Relaxed structures: Im-3m Ta(110) on Fm-3m Pd(111)

5 cells of Ta(110) on 6 of Pd(111), with [1-13] along [10-1]; the film is strained by +2.5% and +0.4% in the plane and −1.6% along its normal. The learned potential PET-MAD placed the film on the substrate, for up to three pairs of terminations. DFT then relaxed up to 6 Å on each side of the interface, with the rest of the substrate held and the rest of the film rigid, and the same atoms of each slab alone.

The interface (Pd36Ta25), relaxed in r2SCAN+rVV10:
61
Lattice="-5.5115 0 0 1.3779 -7.1597 0 0 0 35.84" pbc="T T F"
Pd -2.753 -6.365 6.633
Pd 0.003 -6.365 6.633
Pd -4.131 -3.978 6.633
Pd -1.375 -3.978 6.633
Pd -2.753 -1.591 6.633
Pd 0.003 -1.591 6.633
Pd -4.133 -5.572 8.888
Pd -1.377 -5.572 8.888
Pd -2.755 -3.185 8.888
Pd 0.001 -3.185 8.888
Pd -4.133 -0.799 8.888
Pd -1.377 -0.799 8.888
Pd -2.756 -4.773 11.116
Pd 0 -4.773 11.116
Pd -4.134 -2.387 11.116
Pd -1.378 -2.387 11.116
Pd -2.756 0 11.116
Pd 0 0 11.116
Pd -2.742 -1.566 13.337
Pd -2.754 -6.331 13.357
Pd 0.003 -6.333 13.352
Pd -4.136 -3.954 13.357
Pd -1.374 -3.95 13.352
Pd 0.014 -1.568 13.351
Pd -4.15 -5.521 15.631
Pd -1.382 -5.521 15.622
Pd -2.787 -3.152 15.584
Pd -0.023 -3.148 15.622
Pd -4.088 -0.764 15.584
Pd -1.357 -0.734 15.577
Pd -4.024 -7.148 17.813
Pd -1.495 -2.294 17.773
Pd -2.789 -4.706 17.9
Pd -4.216 -2.375 17.941
Pd -1.299 -7.069 17.957
Pd -0.026 -4.714 18.042
Ta -3.539 -1.102 20.136
Ta 0.793 -6.838 20.157
Ta -1.615 -5.38 20.166
Ta -4.062 -3.998 20.171
Ta -0.979 -2.554 20.153
Ta -3.13 -6.125 22.414
Ta -0.089 -4.691 22.44
Ta -2.559 -3.255 22.417
Ta -5.04 -1.82 22.418
Ta -2.031 -0.403 22.425
Ta 0.875 -6.838 24.692
Ta -1.606 -5.406 24.692
Ta -4.086 -3.975 24.692
Ta -1.054 -2.543 24.692
Ta -3.535 -1.111 24.692
Ta -3.122 -6.122 27.026
Ta -0.09 -4.69 27.026
Ta -2.571 -3.258 27.026
Ta -5.051 -1.826 27.026
Ta -2.019 -0.394 27.026
Ta 0.873 -6.842 29.191
Ta -1.607 -5.41 29.191
Ta -4.087 -3.978 29.191
Ta -1.056 -2.546 29.191
Ta -3.536 -1.115 29.191

The strained slab of Im-3m Ta(110) alone (Ta25), relaxed in r2SCAN+rVV10:
25
Lattice="-5.5115 0 0 1.3779 -7.1597 0 0 0 22.4" pbc="T T F"
Ta 0.853 -6.821 6.725
Ta -1.626 -5.389 6.725
Ta -4.108 -3.958 6.725
Ta -1.075 -2.525 6.725
Ta -3.556 -1.093 6.726
Ta -3.143 -6.104 8.907
Ta -0.112 -4.673 8.908
Ta -2.592 -3.241 8.907
Ta -5.072 -1.809 8.908
Ta -2.041 -0.377 8.908
Ta 0.853 -6.82 11.201
Ta -1.627 -5.388 11.201
Ta -4.107 -3.956 11.201
Ta -1.076 -2.525 11.201
Ta -3.556 -1.093 11.201
Ta -3.143 -6.104 13.536
Ta -0.112 -4.672 13.536
Ta -2.592 -3.24 13.536
Ta -5.072 -1.808 13.536
Ta -2.041 -0.376 13.536
Ta 0.851 -6.824 15.7
Ta -1.629 -5.392 15.7
Ta -4.109 -3.96 15.7
Ta -1.078 -2.528 15.7
Ta -3.558 -1.097 15.7
